Relaxed structures: I-42d AgAlSe2(101) on P4/nmm LaOF(101)

3 cells of AgAlSe2(101) on 4 of LaOF(101), with [11-1] along [10-1]; the film is strained by +4.7% and −1.4% in the plane and −1.2% along its normal. The learned potential PET-MAD placed the film on the substrate, for up to three pairs of terminations. DFT then relaxed up to 6 Å on each side of the interface, with the rest of the substrate held and the rest of the film rigid, and the same atoms of each slab alone.

The interface (24 Ag, 24 Al, 48 F, 48 La, 48 O and 48 Se atoms), relaxed in r2SCAN+rVV10:
240
Lattice="0 7.0767 0 -16.2348 0 0 0 0 53.76" pbc="T T F"
O -14.205 1.323 7.173
O -10.146 1.323 7.173
O -6.087 1.323 7.173
O -2.029 1.323 7.173
F -16.231 4.91 7.189
F -12.172 4.91 7.189
F -8.113 4.91 7.189
F -4.054 4.91 7.189
La -16.231 0.354 7.855
La -12.173 0.354 7.855
La -8.114 0.354 7.855
La -4.055 0.354 7.855
La -14.207 3.521 8.062
La -10.148 3.521 8.062
La -6.089 3.521 8.062
La -2.03 3.521 8.062
O -12.175 2.499 8.813
O -8.116 2.499 8.813
O -4.058 2.499 8.813
O 0.001 2.499 8.813
F -14.204 6.055 8.844
F -10.145 6.055 8.844
F -6.087 6.055 8.844
F -2.028 6.055 8.844
F -16.232 0.146 10.416
F -12.173 0.146 10.416
F -8.115 0.146 10.416
F -4.056 0.146 10.416
O -14.205 3.666 10.431
O -10.147 3.666 10.431
O -6.088 3.666 10.431
O -2.029 3.666 10.431
La -12.176 2.652 11.166
La -8.117 2.652 11.166
La -4.059 2.652 11.166
La 0 2.652 11.166
La -14.209 5.861 11.385
La -10.15 5.861 11.385
La -6.092 5.861 11.385
La -2.033 5.861 11.385
F -14.205 1.304 12.113
F -10.147 1.304 12.113
F -6.088 1.304 12.113
F -2.029 1.304 12.113
O -12.176 4.842 12.113
O -8.117 4.842 12.113
O -4.059 4.842 12.113
O 0 4.842 12.113
F -12.176 2.468 13.775
F -8.117 2.468 13.775
F -4.059 2.468 13.775
F 0 2.468 13.775
O -14.205 6.006 13.775
O -10.147 6.006 13.775
O -6.088 6.006 13.775
O -2.029 6.006 13.775
La -12.176 4.979 14.495
La -8.117 4.979 14.495
La -4.059 4.979 14.495
La 0 4.979 14.495
La -14.205 1.121 14.718
La -10.147 1.121 14.718
La -6.088 1.121 14.718
La -2.029 1.121 14.718
O -12.176 0.093 15.438
O -8.117 0.093 15.438
O -4.059 0.093 15.438
O 0 0.093 15.438
F -14.205 3.632 15.438
F -10.147 3.632 15.438
F -6.088 3.632 15.438
F -2.029 3.632 15.438
O -14.205 1.257 17.1
O -10.147 1.257 17.1
O -6.088 1.257 17.1
O -2.029 1.257 17.1
F -12.176 4.796 17.1
F -8.117 4.796 17.1
F -4.059 4.796 17.1
F 0 4.796 17.1
La -12.176 0.23 17.82
La -8.117 0.23 17.82
La -4.059 0.23 17.82
La 0 0.23 17.82
La -14.205 3.449 18.043
La -10.147 3.449 18.043
La -6.088 3.449 18.043
La -2.029 3.449 18.043
O -12.176 2.421 18.763
O -8.117 2.421 18.763
O -4.059 2.421 18.763
O 0 2.421 18.763
F -14.205 5.96 18.763
F -10.147 5.96 18.763
F -6.088 5.96 18.763
F -2.029 5.96 18.763
F -12.176 0.047 20.425
F -8.117 0.047 20.425
F -4.059 0.047 20.425
F 0 0.047 20.425
O -14.205 3.585 20.425
O -10.147 3.585 20.425
O -6.088 3.585 20.425
O -2.029 3.585 20.425
La -4.051 2.532 21.139
La -0.003 2.562 21.15
La -12.173 2.562 21.16
La -8.139 2.578 21.183
La -6.054 5.784 21.334
La -14.219 5.787 21.351
La -10.146 5.776 21.373
La -2.051 5.777 21.398
F -10.163 1.126 22.067
F -14.168 1.232 22.107
F -2.008 1.18 22.082
O -4.012 4.665 22.117
O -12.196 4.771 22.079
O -8.063 4.82 22.058
O -0.056 4.777 22.135
F -6.137 1.284 22.173
F -0.081 2.264 23.634
O -5.92 5.938 23.646
F -3.951 2.159 23.727
F -11.985 2.405 23.726
O -14.244 5.979 23.684
F -8.861 2.821 23.75
O -10.155 5.827 23.778
O -2.164 6.031 23.854
La -12.248 4.904 24.438
La -8.009 5.034 24.404
La -4.062 4.689 24.482
La -0.01 4.949 24.49
F -14.249 3.434 24.594
La -14.161 1.009 24.651
La -10.197 0.953 24.659
La -5.972 0.966 24.704
La -1.839 1.067 24.721
O -8.012 0.283 24.768
F -6.173 3.405 24.852
F -1.913 3.509 25.126
O -12.219 7.069 25.233
O -16.191 0.08 25.37
O -4.75 6.407 26.028
F -10.7 3.576 26.345
Se -3.835 1.988 27.226
Se -9.376 6.336 27.326
Se -14.659 4.241 27.398
Al -4.338 6.747 27.659
Al -9.979 4.121 27.839
Se -7.95 2.822 27.984
Se -2.326 5.435 28.049
Se -13.302 0.704 28.165
Al -14.956 2.302 28.658
Al -8.158 0.584 28.876
Al -2.819 3.283 28.916
Al -13.569 5.541 29.036
Se -0.866 1.856 29.434
Se -6.046 6.596 29.376
Se -11.572 4.288 29.604
Ag -6.687 4.052 29.983
Ag -11.897 1.722 30.169
Ag -1.151 6.347 30.176
Se -9.553 0.744 30.844
Se -4.233 3.175 30.847
Se -15.029 5.44 30.918
Ag -15.703 2.871 31.403
Ag -4.85 0.658 31.467
Ag -10.204 5.405 31.589
Se -13.495 1.695 32.319
Se -8.083 4.054 32.319
Se -2.671 6.413 32.319
Al -8.634 1.762 32.805
Al -3.222 4.12 32.805
Al -14.045 6.479 32.805
Se -6.684 0.464 33.432
Se -1.272 2.823 33.432
Se -12.095 5.182 33.432
Al -1.555 0.514 34.079
Al -12.378 2.873 34.079
Al -6.966 5.232 34.079
Se -10.282 1.756 34.548
Se -4.87 4.115 34.548
Se -15.693 6.474 34.548
Ag -5.255 1.612 35.366
Ag -16.079 3.971 35.366
Ag -10.667 6.33 35.366
Se -2.96 0.429 36.02
Se -13.784 2.788 36.02
Se -8.372 5.147 36.02
Ag -14.404 0.294 36.7
Ag -8.993 2.653 36.7
Ag -3.581 5.012 36.7
Se -6.828 1.318 37.49
Se -1.416 3.677 37.49
Se -12.239 6.036 37.49
Al -1.967 1.385 37.977
Al -12.79 3.744 37.977
Al -7.379 6.103 37.977
Se -0.017 0.087 38.604
Se -10.84 2.446 38.604
Se -5.429 4.805 38.604
Al -11.123 0.138 39.251
Al -5.711 2.497 39.251
Al -0.3 4.856 39.251
Se -3.615 1.38 39.72
Se -14.438 3.739 39.72
Se -9.027 6.098 39.72
Ag -14.823 1.235 40.537
Ag -9.412 3.594 40.537
Ag -4 5.953 40.537
Se -12.528 0.052 41.191
Se -7.117 2.411 41.191
Se -1.705 4.77 41.191
Ag -2.326 2.276 41.871
Ag -13.149 4.635 41.871
Ag -7.737 6.994 41.871
Se -0.174 0.991 42.653
Se -10.997 3.35 42.653
Se -5.586 5.709 42.653
Al -11.589 1.076 43.142
Al -6.178 3.435 43.142
Al -0.766 5.794 43.142
Se -4.224 2.124 43.733
Se -15.047 4.483 43.733
Se -9.636 6.841 43.733
Al -15.403 2.195 44.507
Al -9.992 4.554 44.507
Al -4.58 6.912 44.507
Se -13.314 0.914 44.828
Se -7.902 3.273 44.828
Se -2.49 5.632 44.828
Ag -7.689 0.574 45.245
Ag -2.277 2.933 45.245
Ag -13.1 5.291 45.245
Ag -1.277 0.325 46.058
Ag -12.101 2.683 46.058
Ag -6.689 5.042 46.058
Se -5.568 0.075 46.628
Se -0.157 2.434 46.628
Se -10.98 4.793 46.628

The strained slab of I-42d AgAlSe2(101) alone (24 Ag, 24 Al and 48 Se atoms), relaxed in r2SCAN+rVV10:
96
Lattice="0 7.0767 0 -16.2348 0 0 0 0 33.6" pbc="T T F"
Se -3.863 1.898 7.088
Se -14.687 4.257 7.087
Se -9.275 6.616 7.087
Se -13.218 0.678 7.935
Se -7.806 3.037 7.935
Se -2.394 5.396 7.935
Al -14.932 2.268 8.22
Al -9.52 4.627 8.22
Al -4.109 6.986 8.22
Al -8.202 0.806 8.75
Al -2.791 3.165 8.75
Al -13.614 5.524 8.75
Se -0.723 1.921 9.355
Se -11.546 4.28 9.355
Se -6.135 6.639 9.355
Ag -11.956 1.714 10.015
Ag -6.545 4.072 10.015
Ag -1.133 6.431 10.015
Se -9.573 0.778 10.741
Se -4.161 3.137 10.741
Se -14.984 5.495 10.741
Ag -4.813 0.647 11.377
Ag -15.636 3.006 11.377
Ag -10.225 5.364 11.377
Se -13.476 1.703 12.204
Se -8.064 4.062 12.204
Se -2.652 6.42 12.204
Al -8.615 1.769 12.69
Al -3.203 4.128 12.69
Al -14.026 6.487 12.69
Se -6.665 0.472 13.317
Se -1.253 2.831 13.317
Se -12.076 5.19 13.317
Al -1.536 0.522 13.964
Al -12.359 2.881 13.964
Al -6.947 5.24 13.964
Se -10.263 1.764 14.433
Se -4.851 4.123 14.433
Se -15.675 6.482 14.433
Ag -5.236 1.62 15.251
Ag -16.06 3.979 15.251
Ag -10.648 6.338 15.251
Se -2.941 0.437 15.905
Se -13.765 2.796 15.905
Se -8.353 5.155 15.905
Ag -14.385 0.302 16.584
Ag -8.974 2.661 16.584
Ag -3.562 5.02 16.584
Se -6.809 1.326 17.375
Se -1.397 3.685 17.375
Se -12.22 6.044 17.375
Al -1.948 1.393 17.862
Al -12.771 3.752 17.862
Al -7.36 6.111 17.862
Se -16.233 0.095 18.489
Se -10.821 2.454 18.489
Se -5.41 4.813 18.489
Al -11.104 0.145 19.136
Al -5.692 2.504 19.136
Al -0.281 4.863 19.136
Se -3.596 1.388 19.605
Se -14.419 3.747 19.605
Se -9.008 6.106 19.605
Ag -14.804 1.243 20.422
Ag -9.393 3.602 20.422
Ag -3.981 5.961 20.422
Se -12.509 0.06 21.076
Se -7.098 2.419 21.076
Se -1.686 4.778 21.076
Ag -2.307 2.284 21.756
Ag -13.13 4.643 21.756
Ag -7.718 7.002 21.756
Se -0.155 0.999 22.538
Se -10.978 3.358 22.538
Se -5.567 5.717 22.538
Al -11.57 1.084 23.026
Al -6.159 3.443 23.026
Al -0.747 5.802 23.026
Se -4.205 2.131 23.618
Se -15.028 4.49 23.618
Se -9.617 6.849 23.618
Al -15.384 2.203 24.392
Al -9.973 4.561 24.392
Al -4.561 6.92 24.392
Se -13.295 0.922 24.713
Se -7.883 3.281 24.713
Se -2.471 5.639 24.713
Ag -7.67 0.581 25.13
Ag -2.258 2.94 25.13
Ag -13.081 5.299 25.13
Ag -1.258 0.332 25.943
Ag -12.082 2.691 25.943
Ag -6.67 5.05 25.943
Se -5.549 0.083 26.513
Se -0.138 2.442 26.513
Se -10.961 4.801 26.513

The interface (24 Ag, 24 Al, 48 F, 48 La, 48 O and 48 Se atoms), relaxed in r2SCAN+rVV10:
240
Lattice="0 7.0767 0 -16.2348 0 0 0 0 53.76" pbc="T T F"
O -14.205 1.323 7.024
O -10.146 1.323 7.024
O -6.087 1.323 7.024
O -2.029 1.323 7.024
F -16.231 4.91 7.04
F -12.172 4.91 7.04
F -8.113 4.91 7.04
F -4.054 4.91 7.04
La -16.231 0.354 7.706
La -12.173 0.354 7.706
La -8.114 0.354 7.706
La -4.055 0.354 7.706
La -14.207 3.521 7.913
La -10.148 3.521 7.913
La -6.089 3.521 7.913
La -2.03 3.521 7.913
O -12.175 2.499 8.664
O -8.116 2.499 8.664
O -4.058 2.499 8.664
O 0.001 2.499 8.664
F -14.204 6.055 8.695
F -10.145 6.055 8.695
F -6.087 6.055 8.695
F -2.028 6.055 8.695
F -16.232 0.146 10.267
F -12.173 0.146 10.267
F -8.115 0.146 10.267
F -4.056 0.146 10.267
O -14.205 3.666 10.282
O -10.147 3.666 10.282
O -6.088 3.666 10.282
O -2.029 3.666 10.282
La -12.176 2.652 11.018
La -8.117 2.652 11.018
La -4.059 2.652 11.018
La 0 2.652 11.018
La -14.209 5.861 11.236
La -10.15 5.861 11.236
La -6.092 5.861 11.236
La -2.033 5.861 11.236
F -14.205 1.304 11.964
F -10.147 1.304 11.964
F -6.088 1.304 11.964
F -2.029 1.304 11.964
O -12.176 4.842 11.964
O -8.117 4.842 11.964
O -4.059 4.842 11.964
O 0 4.842 11.964
F -12.176 2.468 13.626
F -8.117 2.468 13.626
F -4.059 2.468 13.626
F 0 2.468 13.626
O -14.205 6.006 13.626
O -10.147 6.006 13.626
O -6.088 6.006 13.626
O -2.029 6.006 13.626
La -12.176 4.979 14.346
La -8.117 4.979 14.346
La -4.059 4.979 14.346
La 0 4.979 14.346
La -14.205 1.121 14.569
La -10.147 1.121 14.569
La -6.088 1.121 14.569
La -2.029 1.121 14.569
O -12.176 0.093 15.289
O -8.117 0.093 15.289
O -4.059 0.093 15.289
O 0 0.093 15.289
F -14.205 3.632 15.289
F -10.147 3.632 15.289
F -6.088 3.632 15.289
F -2.029 3.632 15.289
O -14.205 1.257 16.951
O -10.147 1.257 16.951
O -6.088 1.257 16.951
O -2.029 1.257 16.951
F -12.176 4.796 16.951
F -8.117 4.796 16.951
F -4.059 4.796 16.951
F 0 4.796 16.951
La -12.176 0.23 17.671
La -8.117 0.23 17.671
La -4.059 0.23 17.671
La 0 0.23 17.671
La -14.205 3.449 17.894
La -10.147 3.449 17.894
La -6.088 3.449 17.894
La -2.029 3.449 17.894
O -12.176 2.421 18.614
O -8.117 2.421 18.614
O -4.059 2.421 18.614
O 0 2.421 18.614
F -14.205 5.96 18.614
F -10.147 5.96 18.614
F -6.088 5.96 18.614
F -2.029 5.96 18.614
F -12.176 0.047 20.276
F -8.117 0.047 20.276
F -4.059 0.047 20.276
F 0 0.047 20.276
O -14.205 3.585 20.276
O -10.147 3.585 20.276
O -6.088 3.585 20.276
O -2.029 3.585 20.276
La -12.173 2.559 20.992
La -8.114 2.563 21.005
La -4.058 2.553 21.006
La -0.005 2.559 21.007
La -14.216 5.777 21.215
La -10.134 5.772 21.223
La -6.093 5.782 21.224
La -2.022 5.783 21.22
F -14.199 1.209 21.937
O -12.186 4.769 21.942
F -10.142 1.191 21.968
F -6.111 1.221 21.974
F -2.011 1.2 21.972
O -8.093 4.748 21.954
O -0.024 4.75 21.976
O -4.045 4.759 21.97
F -4.013 2.311 23.515
F -16.23 2.354 23.548
F -12.172 2.388 23.515
F -8.165 2.372 23.569
O -14.268 5.933 23.572
O -10.094 5.869 23.575
O -6.079 5.963 23.587
O -2.026 5.976 23.616
La -12.191 4.886 24.291
La -4.045 4.893 24.303
La -0.001 4.899 24.35
La -8.097 4.898 24.351
La -14.145 1.043 24.461
La -10.139 0.978 24.498
La -6.155 1.033 24.53
La -2.033 1.03 24.549
F -5.973 3.504 24.909
O -12.143 -0.001 24.962
F -2.039 3.455 25.05
F -14.228 3.532 25.116
O -8.135 0.022 25.234
F -10.249 3.476 25.237
O -16.207 0.105 25.277
O -4.129 0.102 25.282
Ag -15.797 0.745 27.37
Se -7.585 3.18 27.415
Ag -4.558 6.62 27.396
Se -2.17 5.496 27.493
Se -13.18 1.003 27.584
Ag -10.009 3.613 27.793
Ag -8.601 1.135 28.644
Ag -3.219 3.578 28.77
Ag -14.042 6.019 28.817
Se -6.497 6.524 29.029
Se -1.177 1.758 29.103
Se -12.023 4.225 29.138
Al -7.078 4.187 29.478
Al -1.711 6.507 29.547
Al -12.583 1.897 29.621
Se -10.557 0.624 30.243
Se -5.159 2.903 30.265
Se -15.981 5.246 30.288
Al -16.23 2.919 30.844
Al -5.389 0.571 30.85
Al -10.788 5.379 30.858
Se -8.675 4.298 31.293
Se -14.153 1.875 31.417
Se -3.303 6.58 31.357
Ag -9.07 1.796 32.118
Ag -3.675 4.08 32.122
Ag -14.5 6.426 32.12
Se -6.794 0.602 32.798
Se -1.382 2.961 32.798
Se -12.205 5.32 32.798
Ag -2.003 0.468 33.478
Ag -12.826 2.826 33.478
Ag -7.414 5.185 33.478
Se -10.661 1.492 34.269
Se -5.249 3.851 34.269
Se -16.073 6.21 34.269
Al -5.8 1.558 34.755
Al -0.389 3.917 34.755
Al -11.212 6.276 34.755
Se -3.85 0.261 35.383
Se -14.674 2.62 35.383
Se -9.262 4.979 35.383
Al -14.956 0.311 36.03
Al -9.545 2.67 36.03
Al -4.133 5.029 36.03
Se -7.448 1.553 36.498
Se -2.037 3.912 36.498
Se -12.86 6.271 36.498
Ag -2.422 1.409 37.316
Ag -13.245 3.768 37.316
Ag -7.833 6.127 37.316
Se -0.127 0.226 37.97
Se -10.95 2.585 37.97
Se -5.538 4.944 37.97
Ag -11.571 0.091 38.65
Ag -6.159 2.45 38.65
Ag -0.748 4.809 38.65
Se -3.994 1.115 39.441
Se -14.817 3.474 39.441
Se -9.406 5.833 39.441
Al -15.368 1.182 39.927
Al -9.957 3.541 39.927
Al -4.545 5.899 39.927
Se -8.007 2.243 40.555
Se -2.595 4.602 40.555
Se -13.418 6.961 40.555
Al -2.878 2.293 41.201
Al -13.701 4.652 41.201
Al -8.29 7.011 41.201
Se -0.782 1.177 41.67
Se -11.605 3.536 41.67
Se -6.193 5.895 41.67
Ag -11.974 1.04 42.506
Ag -6.562 3.399 42.506
Ag -1.151 5.758 42.506
Se -4.277 2.229 43.139
Se -15.1 4.588 43.139
Se -9.689 6.947 43.139
Ag -16.009 2.174 43.924
Ag -10.597 4.533 43.924
Ag -5.185 6.892 43.924
Se -13.727 0.891 44.488
Se -8.316 3.25 44.488
Se -2.904 5.609 44.488
Al -8.773 0.904 45.121
Al -3.361 3.263 45.121
Al -14.184 5.622 45.121
Al -12.1 2.15 45.63
Al -6.688 4.509 45.63
Al -1.277 6.868 45.63
Se -1.418 2.112 45.978
Se -12.241 4.471 45.978
Se -6.83 6.83 45.978
Se -10.455 0.994 46.763
Se -5.043 3.353 46.763
Se -15.866 5.712 46.763

The strained slab of I-42d AgAlSe2(101) alone (24 Ag, 24 Al and 48 Se atoms), relaxed in r2SCAN+rVV10:
96
Lattice="0 7.0767 0 -16.2348 0 0 0 0 33.6" pbc="T T F"
Se -12.99 0.913 7.113
Se -7.578 3.272 7.112
Se -2.168 5.63 7.111
Ag -15.322 1.466 7.667
Ag -9.91 3.825 7.666
Ag -4.5 6.183 7.666
Ag -8.597 1.339 8.482
Ag -3.186 3.697 8.48
Ag -14.008 6.058 8.484
Se -1.219 1.832 8.876
Se -12.041 4.19 8.876
Se -6.63 6.549 8.876
Al -12.51 1.809 9.228
Al -7.098 4.168 9.227
Al -1.688 6.527 9.226
Se -10.539 0.563 9.982
Se -5.127 2.923 9.982
Se -15.951 5.282 9.982
Al -5.38 0.6 10.601
Al -16.203 2.959 10.601
Al -10.791 5.317 10.601
Se -14.097 1.886 11.07
Se -8.685 4.244 11.069
Se -3.274 6.604 11.069
Ag -9.093 1.752 11.859
Ag -3.681 4.111 11.859
Ag -14.505 6.469 11.858
Se -6.798 0.61 12.534
Se -1.387 2.969 12.534
Se -12.21 5.328 12.534
Ag -2.007 0.475 13.214
Ag -12.83 2.834 13.214
Ag -7.419 5.193 13.214
Se -10.666 1.499 14.005
Se -5.254 3.858 14.005
Se -16.077 6.217 14.005
Al -5.805 1.566 14.492
Al -0.393 3.925 14.492
Al -11.216 6.284 14.492
Se -3.855 0.269 15.119
Se -14.678 2.627 15.119
Se -9.267 4.986 15.119
Al -14.961 0.319 15.766
Al -9.549 2.678 15.766
Al -4.138 5.037 15.766
Se -7.453 1.561 16.235
Se -2.042 3.92 16.235
Se -12.865 6.279 16.235
Ag -2.426 1.417 17.052
Ag -13.25 3.775 17.052
Ag -7.838 6.134 17.052
Se -0.132 0.234 17.706
Se -10.955 2.592 17.706
Se -5.543 4.951 17.706
Ag -11.575 0.098 18.386
Ag -6.164 2.457 18.386
Ag -0.752 4.816 18.386
Se -3.999 1.123 19.177
Se -14.822 3.482 19.177
Se -9.411 5.841 19.177
Al -15.373 1.189 19.663
Al -9.961 3.548 19.663
Al -4.55 5.907 19.663
Se -8.011 2.251 20.291
Se -2.6 4.61 20.291
Se -13.423 6.969 20.291
Al -2.882 2.301 20.938
Al -13.706 4.66 20.938
Al -8.294 7.019 20.938
Se -0.786 1.184 21.406
Se -11.609 3.543 21.406
Se -6.198 5.902 21.406
Ag -11.979 1.048 22.242
Ag -6.567 3.406 22.242
Ag -1.155 5.765 22.242
Se -4.282 2.237 22.875
Se -15.105 4.596 22.875
Se -9.693 6.955 22.875
Ag -16.013 2.182 23.66
Ag -10.601 4.541 23.66
Ag -5.19 6.899 23.66
Se -13.732 0.899 24.224
Se -8.32 3.258 24.224
Se -2.909 5.617 24.224
Al -8.778 0.912 24.857
Al -3.366 3.271 24.857
Al -14.189 5.63 24.857
Al -12.105 2.157 25.366
Al -6.693 4.516 25.366
Al -1.282 6.875 25.366
Se -1.423 2.119 25.714
Se -12.246 4.478 25.714
Se -6.834 6.837 25.714
Se -10.459 1.002 26.5
Se -5.048 3.361 26.5
Se -15.871 5.719 26.5
